Relaxed point defects in GaZn2O2N (P63mc)

Each is one defect in a periodic cell, named by the atoms that it adds and removes. Nearby atoms may have rearranged, and its site needn't be the most stable one. Unless it was free, the lattice is the bulk crystal's, which may come from another functional.

Zn in place of one O atom (Ga18N18O35Zn37, charge -2), loosely relaxed in r2SCAN+rVV10:
108
Lattice="9.5914 0 0 4.7957 8.3064 0 0 0 15.6509" pbc="T T T"
Ga 4.796 4.614 0.007
Ga 9.588 7.391 0.029
Ga 3.212 1.862 0.072
Ga 6.382 1.853 0.051
Ga 7.98 4.628 0.055
Ga 11.204 4.628 0.06
Ga 6.387 7.36 0.076
Ga 12.788 7.367 0.063
O 9.592 1.847 1.941
O 4.799 4.61 1.941
O 3.207 1.851 1.997
O 6.385 1.851 1.983
O 7.981 4.621 1.986
O 11.204 4.62 1.992
O 6.393 7.372 2.001
O 9.587 7.391 1.958
O 12.794 7.372 1.994
Zn 8.004 0.928 2.647
Zn 9.592 3.683 2.645
Zn 1.587 0.93 2.654
Zn 4.799 0.914 2.67
Zn 3.216 3.701 2.665
Zn 6.383 3.697 2.661
Zn 4.796 6.434 2.666
Zn 8.007 6.464 2.667
Zn 11.177 6.469 2.661
O 1.6 0.922 4.586
O 4.797 0.903 4.586
O 7.993 0.923 4.58
O 3.217 3.697 4.582
O 6.38 3.697 4.577
O 9.591 3.692 4.579
O 4.799 6.438 4.583
O 8.011 6.472 4.583
O 11.174 6.472 4.579
Zn 9.591 1.848 5.293
Zn 3.212 1.853 5.287
Zn 6.379 1.856 5.284
Zn 4.799 4.611 5.348
Zn 7.976 4.625 5.278
Zn 11.206 4.624 5.275
Zn 6.396 7.367 5.285
Zn 9.592 7.385 5.349
Zn 12.79 7.367 5.278
N 7.963 4.63 7.247
N 11.221 4.627 7.243
N 12.792 7.353 7.248
N 9.593 1.846 7.3
N 3.22 1.854 7.263
N 6.369 1.857 7.257
N 4.799 4.609 7.326
N 6.396 7.355 7.26
N 9.593 7.382 7.33
Ga 1.641 0.893 7.727
Ga 7.949 0.892 7.711
Ga 9.592 3.751 7.696
Ga 3.196 3.688 7.838
Ga 6.4 3.687 7.843
Ga 4.796 6.459 7.835
Ga 11.2 6.453 7.845
Ga 4.796 0.926 7.855
Ga 7.989 6.455 7.852
O 1.708 0.861 9.618
O 7.864 0.862 9.591
O 9.583 3.869 9.564
O 4.793 0.938 9.787
O 3.198 3.681 9.764
O 6.399 3.686 9.775
O 4.799 6.46 9.758
O 7.979 6.46 9.776
O 11.205 6.458 9.759
Zn 9.571 1.885 9.91
Zn 3.159 1.838 10.499
Zn 6.432 1.831 10.502
Zn 4.788 4.621 10.494
Zn 8.028 4.594 10.5
Zn 11.155 4.59 10.495
Zn 6.378 7.415 10.495
Zn 9.602 7.374 10.481
Zn 12.799 7.426 10.494
Zn 9.625 1.86 12.13
O 3.183 1.806 12.45
O 4.82 4.574 12.433
O 7.996 4.637 12.442
O 11.259 4.7 12.419
O 6.424 7.35 12.431
O 12.757 7.292 12.416
O 9.571 7.41 12.426
O 6.431 1.81 12.454
Zn 3.182 3.689 13.15
Zn 4.792 6.45 13.14
Zn 4.813 0.933 13.163
Zn 6.426 3.675 13.16
Zn 9.667 3.856 13.237
Zn 8.007 6.453 13.17
Zn 11.162 6.484 13.176
Zn 1.712 0.792 13.319
Zn 7.962 0.761 13.261
N 4.79 0.931 15.165
N 7.964 0.908 15.246
N 3.195 3.691 15.167
N 6.398 3.69 15.165
N 9.59 3.736 15.236
N 4.794 6.462 15.166
N 7.989 6.468 15.173
N 11.184 6.468 15.182
N 1.625 0.907 15.277
Ga 9.586 1.858 15.621

Zn in place of one O atom (Ga18N18O35Zn37, charge +1, atomic moments summing to 0.6 μB), relaxed in r2SCAN+rVV10:
108
Lattice="9.5914 0 0 4.7957 8.3064 0 0 0 15.6509" pbc="T T T"
Ga 9.59 1.837 0.013
Ga 4.795 4.61 0.019
Ga 9.589 7.383 0.026
Ga 6.378 1.849 0.066
Ga 3.209 1.853 0.061
Ga 7.972 4.615 0.06
Ga 11.206 4.616 0.063
Ga 6.387 7.36 0.067
Ga 12.789 7.36 0.073
O 9.596 1.843 1.947
O 4.8 4.606 1.943
O 9.594 7.378 1.946
O 3.205 1.842 1.979
O 6.39 1.841 1.983
O 7.995 4.61 1.975
O 11.193 4.61 1.978
O 6.395 7.371 1.983
O 12.793 7.369 1.989
Zn 1.596 0.921 2.671
Zn 4.797 0.903 2.674
Zn 8.003 0.921 2.67
Zn 3.213 3.691 2.668
Zn 6.387 3.689 2.668
Zn 9.594 3.675 2.674
Zn 4.799 6.434 2.673
Zn 8.008 6.461 2.668
Zn 11.181 6.46 2.67
O 1.592 0.929 4.602
O 4.8 0.909 4.59
O 8.005 0.929 4.603
O 3.212 3.696 4.582
O 6.382 3.694 4.583
O 9.594 3.687 4.605
O 4.796 6.444 4.589
O 8.008 6.473 4.582
O 11.18 6.474 4.585
Zn 9.594 1.849 5.331
Zn 3.215 1.855 5.29
Zn 6.383 1.854 5.295
Zn 4.797 4.612 5.341
Zn 7.972 4.63 5.279
Zn 11.213 4.631 5.28
Zn 6.395 7.367 5.285
Zn 9.593 7.386 5.341
Zn 12.791 7.37 5.292
N 6.387 1.85 7.287
N 3.224 1.853 7.279
N 4.802 4.606 7.328
N 7.967 4.63 7.26
N 11.229 4.633 7.262
N 6.396 7.357 7.273
N 9.597 7.381 7.33
N 12.799 7.362 7.283
N 9.601 1.856 7.391
Ga 1.664 0.883 7.734
Ga 9.598 3.786 7.697
Ga 4.802 0.923 7.841
Ga 7.948 0.887 7.753
Ga 3.203 3.689 7.831
Ga 6.399 3.688 7.831
Ga 4.801 6.451 7.829
Ga 7.992 6.459 7.831
Ga 11.201 6.461 7.835
O 9.588 3.886 9.62
O 1.674 0.872 9.681
O 7.942 0.886 9.705
Zn 9.611 1.933 9.744
O 4.799 0.932 9.784
O 3.192 3.686 9.775
O 6.396 3.685 9.776
O 4.795 6.455 9.771
O 7.987 6.469 9.769
O 11.2 6.468 9.772
Zn 3.185 1.844 10.478
Zn 6.407 1.843 10.48
Zn 4.792 4.608 10.479
Zn 7.989 4.621 10.462
Zn 11.187 4.615 10.473
Zn 6.388 7.382 10.458
Zn 9.593 7.382 10.467
Zn 12.795 7.383 10.47
Zn 9.595 1.901 12.061
O 3.177 1.817 12.428
O 6.424 1.811 12.428
O 4.801 4.586 12.42
O 7.981 4.617 12.409
O 11.206 4.627 12.415
O 6.393 7.355 12.401
O 9.589 7.377 12.418
O 12.793 7.355 12.409
Zn 4.802 0.916 13.158
Zn 3.201 3.677 13.166
Zn 6.395 3.666 13.167
Zn 4.795 6.431 13.165
Zn 7.988 6.465 13.161
Zn 11.196 6.474 13.167
Zn 1.755 0.775 13.288
Zn 7.873 0.787 13.297
Zn 9.595 4.012 13.287
N 4.792 0.924 15.149
N 1.615 0.908 15.218
N 7.972 0.906 15.235
N 3.194 3.687 15.156
N 6.394 3.683 15.155
N 9.59 3.703 15.193
N 4.792 6.457 15.157
N 7.988 6.455 15.151
N 11.189 6.455 15.156

Zn in place of one O atom (Ga18N18O35Zn37, charge +3, atomic moments summing to 0.7 μB), relaxed in r2SCAN+rVV10:
108
Lattice="9.5914 0 0 4.7957 8.3064 0 0 0 15.6509" pbc="T T T"
Ga 9.589 1.86 0.041
Ga 7.98 4.626 0.034
Ga 11.2 4.625 0.035
Ga 9.589 7.393 0.025
Ga 3.22 1.879 0.097
Ga 6.37 1.88 0.094
Ga 4.794 4.618 0.058
Ga 6.393 7.373 0.084
Ga 12.787 7.373 0.084
O 8.003 4.616 1.944
O 11.185 4.615 1.945
O 9.594 7.38 1.936
O 3.199 1.845 1.992
O 6.398 1.845 1.99
O 9.593 1.846 1.951
O 4.799 4.613 1.965
O 6.397 7.386 1.985
O 12.789 7.388 1.985
Zn 1.591 0.927 2.708
Zn 4.799 0.904 2.684
Zn 8.006 0.929 2.709
Zn 3.197 3.702 2.679
Zn 6.403 3.702 2.678
Zn 9.595 3.687 2.682
Zn 4.798 6.452 2.688
Zn 8.007 6.459 2.674
Zn 11.182 6.457 2.673
O 1.584 0.92 4.634
O 4.793 0.914 4.599
O 8.004 0.921 4.635
O 3.201 3.683 4.595
O 6.386 3.683 4.593
O 9.59 3.671 4.607
O 4.793 6.447 4.605
O 7.993 6.457 4.589
O 11.184 6.457 4.589
Zn 3.204 1.845 5.306
Zn 6.381 1.845 5.304
Zn 4.793 4.603 5.32
Zn 7.978 4.611 5.284
Zn 11.199 4.613 5.285
Zn 6.393 7.363 5.303
Zn 9.588 7.379 5.306
Zn 12.784 7.363 5.302
Zn 9.589 1.846 5.354
N 3.205 1.832 7.311
N 6.389 1.831 7.309
N 4.797 4.588 7.316
N 7.982 4.601 7.28
N 11.206 4.603 7.281
N 6.397 7.347 7.313
N 12.79 7.348 7.312
N 9.593 7.373 7.297
N 9.594 1.833 7.43
Ga 9.594 3.747 7.744
Ga 1.643 0.874 7.761
Ga 4.797 0.904 7.812
Ga 7.95 0.874 7.759
Ga 3.197 3.677 7.809
Ga 6.396 3.677 7.807
Ga 4.797 6.426 7.799
Ga 8.01 6.437 7.782
Ga 11.176 6.44 7.783
O 9.59 3.782 9.736
O 8.038 6.422 9.738
O 11.143 6.425 9.739
O 1.615 0.862 9.791
O 4.791 0.908 9.761
O 7.97 0.866 9.786
Zn 9.59 1.911 9.818
O 3.186 3.674 9.759
O 6.397 3.673 9.758
O 4.792 6.437 9.767
Zn 6.454 7.27 10.346
Zn 12.724 7.279 10.348
Zn 3.209 1.839 10.435
Zn 6.373 1.837 10.433
Zn 4.791 4.575 10.44
Zn 7.967 4.598 10.451
Zn 11.209 4.602 10.453
Zn 9.589 7.385 10.455
Zn 9.6 0.463 11.87
O 3.226 1.884 12.379
O 6.363 1.883 12.377
O 4.795 4.618 12.381
O 7.977 4.634 12.394
O 11.206 4.636 12.395
O 9.593 7.404 12.404
O 6.303 7.474 12.354
O 12.888 7.478 12.352
Zn 8.003 6.474 13.146
Zn 11.185 6.476 13.146
Zn 4.797 0.942 13.17
Zn 3.217 3.715 13.173
Zn 6.376 3.714 13.172
Zn 9.592 3.953 13.213
Zn 4.799 6.344 13.24
Zn 7.642 0.895 13.344
Zn 1.956 0.892 13.352
N 4.794 0.94 15.149
N 3.199 3.701 15.148
N 6.388 3.702 15.147
N 9.59 3.696 15.126
N 7.982 6.476 15.119
N 11.197 6.476 15.12
N 1.609 0.929 15.211
N 7.979 0.928 15.207
N 4.794 6.471 15.177

Zn in place of one O atom (Ga18N18O35Zn37, charge -1, atomic moments summing to 0.6 μB), loosely relaxed in r2SCAN+rVV10:
108
Lattice="9.5914 0 0 4.7957 8.3064 0 0 0 15.6509" pbc="T T T"
Ga 4.796 4.613 0.007
Ga 9.589 7.388 0.023
Ga 3.211 1.856 0.065
Ga 6.382 1.85 0.056
Ga 7.977 4.622 0.056
Ga 11.205 4.622 0.061
Ga 6.387 7.362 0.071
Ga 12.791 7.367 0.068
O 9.594 1.847 1.946
O 4.8 4.608 1.935
O 9.59 7.385 1.945
O 3.21 1.85 1.985
O 6.386 1.847 1.979
O 7.987 4.617 1.979
O 11.2 4.616 1.984
O 6.394 7.367 1.99
O 12.793 7.368 1.99
Zn 1.594 0.924 2.657
Zn 4.799 0.909 2.67
Zn 8.004 0.925 2.657
Zn 3.216 3.698 2.667
Zn 6.384 3.694 2.664
Zn 9.593 3.678 2.661
Zn 4.798 6.432 2.669
Zn 8.008 6.463 2.667
Zn 11.177 6.467 2.665
O 1.597 0.926 4.588
O 4.797 0.905 4.584
O 7.997 0.927 4.589
O 3.215 3.698 4.581
O 6.38 3.698 4.578
O 9.592 3.692 4.593
O 4.798 6.44 4.584
O 8.01 6.474 4.581
O 11.175 6.474 4.58
Zn 9.593 1.847 5.312
Zn 3.213 1.855 5.286
Zn 6.379 1.857 5.285
Zn 4.799 4.612 5.347
Zn 7.972 4.629 5.279
Zn 11.211 4.629 5.277
Zn 6.395 7.369 5.283
Zn 9.592 7.387 5.345
Zn 12.79 7.369 5.281
N 3.219 1.856 7.268
N 6.375 1.856 7.267
N 9.596 1.851 7.337
N 4.8 4.606 7.33
N 7.963 4.63 7.253
N 11.223 4.629 7.251
N 6.393 7.357 7.264
N 9.595 7.382 7.331
N 12.795 7.357 7.261
Ga 1.647 0.892 7.731
Ga 7.95 0.893 7.723
Ga 9.593 3.763 7.697
Ga 4.797 0.928 7.846
Ga 3.198 3.689 7.838
Ga 6.4 3.686 7.842
Ga 4.798 6.454 7.832
Ga 7.989 6.457 7.843
Ga 11.2 6.456 7.842
O 1.691 0.863 9.64
O 7.893 0.866 9.627
O 9.583 3.894 9.582
O 4.795 0.938 9.786
O 3.193 3.685 9.775
O 6.398 3.685 9.783
O 4.795 6.455 9.766
O 7.978 6.46 9.775
O 11.206 6.459 9.769
Zn 9.583 1.919 9.888
Zn 3.163 1.838 10.489
Zn 6.428 1.832 10.495
Zn 4.79 4.613 10.489
Zn 8.012 4.601 10.496
Zn 11.162 4.595 10.495
Zn 6.38 7.404 10.474
Zn 9.596 7.376 10.462
Zn 12.797 7.411 10.482
Zn 9.628 1.884 12.115
O 3.179 1.805 12.442
O 6.433 1.802 12.447
O 4.81 4.578 12.431
O 7.984 4.632 12.439
O 11.237 4.671 12.426
O 6.413 7.347 12.415
O 12.773 7.321 12.413
O 9.582 7.393 12.415
Zn 4.794 6.443 13.148
Zn 4.809 0.922 13.156
Zn 3.188 3.677 13.156
Zn 6.411 3.663 13.162
Zn 8.002 6.461 13.165
Zn 11.179 6.481 13.172
Zn 1.721 0.78 13.308
Zn 7.945 0.776 13.28
Zn 9.63 3.91 13.261
N 4.792 0.929 15.152
N 7.97 0.909 15.244
N 3.195 3.688 15.16
N 6.396 3.687 15.16
N 9.59 3.724 15.223
N 4.794 6.46 15.157
N 7.988 6.463 15.161
N 11.19 6.463 15.169
N 1.621 0.908 15.254
Ga 9.589 1.851 15.643

Zn in place of one N atom (Ga18N17O36Zn37, charge +1), loosely relaxed in r2SCAN+rVV10:
108
Lattice="9.5914 0 0 4.7957 8.3064 0 0 0 15.6509" pbc="T T T"
Ga 3.232 1.871 0
Ga 6.417 1.856 0.031
Ga 4.807 4.619 0.022
Ga 9.6 7.397 0.018
Ga 12.811 7.405 0.031
Ga 9.613 1.865 0.052
O 3.28 1.876 1.94
O 7.917 4.677 1.884
O 11.315 4.695 1.891
O 6.402 7.336 1.929
O 6.457 1.842 1.991
O 4.819 4.611 1.958
O 9.606 7.392 1.961
O 12.832 7.435 1.986
O 9.653 1.905 2.071
Zn 9.613 3.916 2.345
Zn 1.74 0.853 2.511
Zn 4.847 0.928 2.684
Zn 8.025 0.931 2.73
Zn 3.231 3.703 2.673
Zn 6.407 3.695 2.672
Zn 4.807 6.443 2.673
Zn 8.014 6.475 2.68
Zn 11.226 6.504 2.671
O 9.629 4.101 4.288
Zn 9.931 2.236 4.399
O 1.695 0.898 4.479
O 4.858 0.957 4.623
O 3.192 3.683 4.602
O 6.425 3.671 4.605
O 4.797 6.443 4.607
O 7.985 6.525 4.599
O 11.24 6.588 4.594
O 8.21 1.018 4.76
Zn 3.227 1.841 5.349
Zn 4.816 4.592 5.339
Zn 8.003 4.661 5.298
Zn 11.234 4.728 5.294
Zn 6.378 7.394 5.33
Zn 9.595 7.405 5.342
Zn 6.441 1.854 5.383
Zn 12.837 7.384 5.403
Zn 9.202 1.762 6.518
N 3.096 1.785 7.34
N 4.787 4.508 7.329
N 7.927 4.647 7.293
N 11.223 4.644 7.273
N 6.332 7.304 7.314
N 9.554 7.362 7.338
N 6.438 1.768 7.389
N 12.736 7.223 7.378
Ga 9.595 3.789 7.657
Ga 3.156 3.648 7.847
Ga 1.503 0.795 7.923
Ga 4.749 0.888 7.867
Ga 6.404 3.641 7.871
Ga 4.763 6.347 7.868
Ga 11.121 6.415 7.898
Ga 7.953 6.458 7.859
Ga 7.92 0.655 8.113
O 9.568 3.605 9.632
O 1.541 0.881 9.824
O 4.745 0.906 9.789
O 6.385 3.648 9.798
O 3.156 3.658 9.782
O 4.766 6.405 9.8
O 7.956 6.434 9.79
O 11.13 6.405 9.825
O 7.905 0.823 9.976
Zn 3.145 1.821 10.504
Zn 9.532 1.828 10.517
Zn 11.117 4.538 10.483
Zn 4.771 4.556 10.492
Zn 8.011 4.565 10.45
Zn 6.351 7.328 10.525
Zn 9.547 7.368 10.503
Zn 6.308 1.83 10.558
Zn 12.749 7.24 10.583
O 3.192 1.826 12.429
O 9.593 1.85 12.442
O 4.802 4.602 12.415
O 8.009 4.596 12.389
O 11.175 4.604 12.414
O 6.384 7.38 12.445
O 9.596 7.385 12.424
O 6.391 1.835 12.471
O 12.795 7.364 12.488
Zn 3.202 3.682 13.125
Zn 6.401 3.688 13.148
Zn 8 6.449 13.116
Zn 1.594 0.917 13.174
Zn 4.793 0.91 13.174
Zn 7.999 0.914 13.174
Zn 9.59 3.685 13.177
Zn 4.801 6.429 13.176
Zn 11.179 6.452 13.162
N 3.219 3.703 15.114
N 6.394 3.693 15.137
N 8.008 6.488 15.107
N 1.615 0.94 15.187
N 4.82 0.935 15.164
N 8.025 0.948 15.182
N 9.605 3.717 15.193
N 4.802 6.463 15.163
N 11.208 6.498 15.151
Ga 7.968 4.65 15.609
Ga 11.239 4.653 15.614
Ga 6.404 7.378 15.645

Zn in place of one N atom (Ga18N17O36Zn37, charge +3), loosely relaxed in r2SCAN+rVV10:
108
Lattice="9.5914 0 0 4.7957 8.3064 0 0 0 15.6509" pbc="T T T"
Ga 6.403 1.849 0.015
Ga 9.613 1.834 0.03
Ga 4.801 4.613 0.013
Ga 7.993 4.607 0.015
Ga 11.209 4.615 0.018
Ga 9.602 7.379 0.018
Ga 12.797 7.368 0.017
O 3.316 1.894 1.907
O 6.411 7.248 1.905
O 6.411 1.862 1.977
O 4.795 4.612 1.954
O 7.986 4.59 1.977
O 11.209 4.611 1.986
O 9.602 7.374 1.967
O 12.8 7.365 1.985
O 9.655 1.807 2.096
Zn 1.864 0.764 2.356
Zn 7.922 0.876 2.589
Zn 9.594 3.773 2.588
Zn 4.839 0.902 2.657
Zn 3.222 3.699 2.663
Zn 6.37 3.704 2.658
Zn 4.8 6.431 2.663
Zn 8.03 6.429 2.66
Zn 11.195 6.455 2.667
Zn 9.903 1.67 4.134
O 1.893 0.749 4.387
O 4.87 0.893 4.592
O 3.187 3.685 4.599
O 6.383 3.701 4.602
O 8.054 6.411 4.594
O 11.217 6.445 4.612
O 4.798 6.473 4.599
O 8.132 1.012 4.72
O 9.582 3.526 4.728
Zn 3.275 1.843 5.279
Zn 6.354 1.883 5.309
Zn 4.776 4.628 5.33
Zn 7.943 4.632 5.318
Zn 11.21 4.61 5.338
Zn 6.436 7.317 5.286
Zn 9.618 7.369 5.331
Zn 12.805 7.369 5.338
Zn 9.018 2.166 6.286
N 3.17 1.88 7.271
N 6.377 1.87 7.315
N 4.782 4.623 7.322
N 7.963 4.615 7.322
N 11.188 4.632 7.331
N 6.355 7.391 7.276
N 9.575 7.392 7.322
N 12.771 7.372 7.331
Ga 1.657 0.889 7.836
Ga 4.747 0.918 7.855
Ga 3.192 3.712 7.867
Ga 6.355 3.714 7.899
Ga 4.778 6.457 7.868
Ga 7.972 6.501 7.855
Ga 11.165 6.473 7.874
Ga 7.794 0.802 8.002
Ga 9.594 3.925 8.001
O 1.532 0.962 9.721
O 4.765 0.945 9.766
O 7.968 0.94 9.835
O 3.166 3.701 9.781
O 6.379 3.701 9.799
O 9.563 3.701 9.834
O 4.773 6.484 9.782
O 7.96 6.477 9.767
O 11.169 6.472 9.788
Zn 3.158 1.859 10.508
Zn 4.768 4.633 10.505
Zn 6.366 7.412 10.507
Zn 9.565 7.401 10.506
Zn 6.33 1.877 10.561
Zn 9.57 1.857 10.578
Zn 11.195 4.646 10.559
Zn 7.936 4.657 10.56
Zn 12.765 7.364 10.559
O 3.191 1.836 12.422
O 4.8 4.609 12.417
O 6.397 7.389 12.422
O 9.596 7.378 12.416
O 6.405 1.839 12.46
O 9.598 1.84 12.478
O 8.001 4.604 12.459
O 11.182 4.611 12.459
O 12.786 7.388 12.46
Zn 1.61 0.912 13.19
Zn 4.798 0.907 13.158
Zn 7.995 0.916 13.206
Zn 3.206 3.69 13.156
Zn 6.389 3.691 13.175
Zn 9.595 3.688 13.206
Zn 4.799 6.448 13.156
Zn 8.004 6.461 13.156
Zn 11.185 6.46 13.18
N 4.822 0.912 15.144
N 3.205 3.701 15.141
N 8.018 6.444 15.143
N 4.793 6.451 15.141
N 1.622 0.91 15.206
N 8.014 0.92 15.211
N 6.398 3.689 15.165
N 9.603 3.678 15.212
N 11.197 6.457 15.171
Ga 3.244 1.862 15.614
Ga 6.406 7.333 15.613

Zn in place of one N atom (Ga18N17O36Zn37, charge -1), loosely relaxed in r2SCAN+rVV10:
108
Lattice="9.5914 0 0 4.7957 8.3064 0 0 0 15.6509" pbc="T T T"
Ga 3.206 1.857 0.009
Ga 9.588 1.853 0.007
Ga 4.797 4.615 0.034
Ga 6.392 7.374 0.004
Ga 9.59 7.389 0.042
O 3.238 1.863 1.931
O 6.326 1.884 1.893
O 11.262 4.648 1.885
O 7.924 4.655 1.891
O 6.397 7.335 1.926
O 12.795 7.301 1.883
O 9.587 1.846 1.963
O 4.803 4.606 1.958
O 9.589 7.387 1.976
Zn 7.898 0.86 2.427
Zn 9.595 3.801 2.425
Zn 1.665 0.88 2.539
Zn 4.802 0.928 2.733
Zn 3.203 3.691 2.689
Zn 6.4 3.688 2.698
Zn 4.798 6.45 2.685
Zn 7.992 6.453 2.727
Zn 11.197 6.455 2.703
O 7.804 0.808 4.323
O 9.592 3.906 4.32
O 1.643 0.891 4.45
Zn 9.469 1.911 4.565
O 3.198 3.683 4.611
O 6.415 3.674 4.619
O 4.798 6.45 4.607
O 7.965 6.473 4.645
O 11.19 6.458 4.615
O 4.77 0.939 4.655
Zn 6.45 1.81 5.347
Zn 4.807 4.603 5.337
Zn 8.049 4.586 5.349
Zn 11.148 4.589 5.337
Zn 9.594 7.377 5.344
Zn 12.793 7.428 5.335
Zn 3.123 1.834 5.354
Zn 6.361 7.441 5.357
Zn 9.588 1.868 6.752
N 4.843 4.557 7.337
N 11.281 4.694 7.322
N 12.776 7.245 7.32
N 3.168 1.818 7.367
N 6.435 1.796 7.362
N 8.021 4.637 7.353
N 6.403 7.366 7.361
N 9.59 7.386 7.352
Ga 3.207 3.688 7.843
Ga 6.456 3.658 7.843
Ga 4.809 6.411 7.837
Ga 7.997 0.723 7.919
Ga 4.797 0.916 7.857
Ga 9.706 3.808 7.9
Ga 7.999 6.462 7.859
Ga 11.179 6.464 7.871
Ga 1.612 0.852 8.087
O 4.794 0.935 9.8
O 3.201 3.688 9.794
O 6.419 3.679 9.793
O 4.804 6.447 9.791
O 7.99 6.472 9.807
O 11.185 6.477 9.819
O 7.98 0.889 9.857
O 9.607 3.75 9.859
O 1.648 0.888 9.985
Zn 6.396 1.843 10.497
Zn 9.586 1.875 10.48
Zn 4.812 4.597 10.45
Zn 7.99 4.632 10.502
Zn 11.223 4.636 10.515
Zn 12.805 7.347 10.52
Zn 9.585 7.397 10.488
Zn 3.242 1.88 10.55
Zn 6.386 7.318 10.561
O 6.391 1.842 12.431
O 9.588 1.852 12.434
O 4.798 4.611 12.384
O 7.993 4.624 12.437
O 11.202 4.616 12.447
O 9.588 7.392 12.415
O 12.798 7.377 12.449
O 3.206 1.853 12.473
O 6.392 7.373 12.481
Zn 7.996 0.924 13.15
Zn 6.386 3.695 13.125
Zn 9.594 3.695 13.15
Zn 11.177 6.47 13.138
Zn 1.594 0.927 13.156
Zn 4.801 0.91 13.163
Zn 3.22 3.705 13.157
Zn 4.795 6.428 13.159
Zn 8.013 6.467 13.163
N 4.786 0.917 15.139
N 3.207 3.697 15.134
N 6.38 3.703 15.105
N 4.799 6.451 15.134
N 7.998 6.479 15.139
N 11.174 6.475 15.118
N 1.596 0.928 15.162
N 7.984 0.929 15.157
N 9.587 3.704 15.158
Ga 6.368 1.866 15.628
Ga 7.965 4.634 15.625
Ga 11.21 4.634 15.621
Ga 12.787 7.365 15.62

Zn in place of one N atom (Ga18N17O36Zn37, charge +2, atomic moments summing to 0.7 μB), loosely relaxed in r2SCAN+rVV10:
108
Lattice="9.5914 0 0 4.7957 8.3064 0 0 0 15.6509" pbc="T T T"
Ga 6.418 1.857 0.028
Ga 4.809 4.62 0.019
Ga 9.604 7.394 0.017
Ga 12.813 7.399 0.027
Ga 9.62 1.864 0.051
O 3.291 1.883 1.939
O 7.93 4.667 1.906
O 11.299 4.686 1.914
O 6.403 7.318 1.925
O 6.452 1.85 1.993
O 4.815 4.613 1.957
O 9.608 7.388 1.963
O 12.831 7.425 1.99
O 9.664 1.896 2.096
Zn 9.611 3.922 2.4
Zn 1.779 0.827 2.475
Zn 4.85 0.921 2.669
Zn 8.009 0.924 2.679
Zn 3.232 3.705 2.671
Zn 6.398 3.702 2.667
Zn 4.807 6.438 2.668
Zn 8.017 6.474 2.674
Zn 11.224 6.502 2.666
Zn 9.927 2.119 4.272
O 9.62 3.967 4.385
O 1.73 0.872 4.474
O 4.861 0.936 4.609
O 3.19 3.685 4.603
O 6.408 3.687 4.604
O 4.793 6.454 4.604
O 7.995 6.495 4.599
O 11.23 6.558 4.596
O 8.217 1.05 4.775
Zn 3.252 1.846 5.325
Zn 6.407 1.874 5.348
Zn 4.8 4.607 5.336
Zn 7.987 4.649 5.299
Zn 11.231 4.706 5.301
Zn 6.386 7.373 5.313
Zn 9.594 7.394 5.336
Zn 12.826 7.38 5.366
Zn 9.185 1.716 6.488
N 3.14 1.817 7.314
N 4.781 4.553 7.327
N 7.937 4.608 7.295
N 11.194 4.608 7.283
N 6.338 7.333 7.304
N 9.553 7.357 7.33
N 6.395 1.794 7.356
N 12.731 7.262 7.354
Ga 3.168 3.669 7.85
Ga 9.583 3.785 7.785
Ga 1.609 0.825 7.894
Ga 4.742 0.882 7.864
Ga 6.375 3.657 7.88
Ga 4.761 6.388 7.873
Ga 7.957 6.446 7.853
Ga 11.119 6.403 7.88
Ga 7.784 0.676 8.096
O 9.554 3.62 9.7
O 1.534 0.909 9.78
O 4.75 0.907 9.78
O 3.159 3.666 9.775
O 6.377 3.657 9.796
O 4.764 6.431 9.792
O 7.952 6.436 9.776
O 11.14 6.413 9.801
O 7.922 0.852 9.933
Zn 3.151 1.829 10.508
Zn 4.765 4.58 10.496
Zn 7.978 4.587 10.497
Zn 11.136 4.557 10.502
Zn 6.355 7.353 10.516
Zn 9.55 7.364 10.502
Zn 6.306 1.84 10.567
Zn 9.543 1.827 10.555
Zn 12.747 7.264 10.582
O 3.195 1.829 12.426
O 4.804 4.606 12.414
O 8.007 4.6 12.418
O 11.179 4.606 12.423
O 6.388 7.388 12.431
O 9.599 7.384 12.416
O 6.399 1.836 12.47
O 9.598 1.848 12.465
O 12.794 7.374 12.481
Zn 3.205 3.686 13.134
Zn 8.001 6.458 13.127
Zn 1.604 0.917 13.185
Zn 4.797 0.907 13.172
Zn 8 0.917 13.193
Zn 6.396 3.689 13.162
Zn 9.595 3.69 13.193
Zn 4.803 6.437 13.171
Zn 11.181 6.456 13.168
N 3.219 3.704 15.122
N 6.399 3.694 15.148
N 8.013 6.482 15.115
N 1.621 0.937 15.197
N 4.825 0.932 15.161
N 8.029 0.946 15.199
N 9.609 3.713 15.206
N 4.804 6.463 15.157
N 11.21 6.493 15.156
Ga 3.24 1.871 15.646
Ga 7.976 4.645 15.622
Ga 11.238 4.649 15.627
Ga 6.407 7.371 15.636
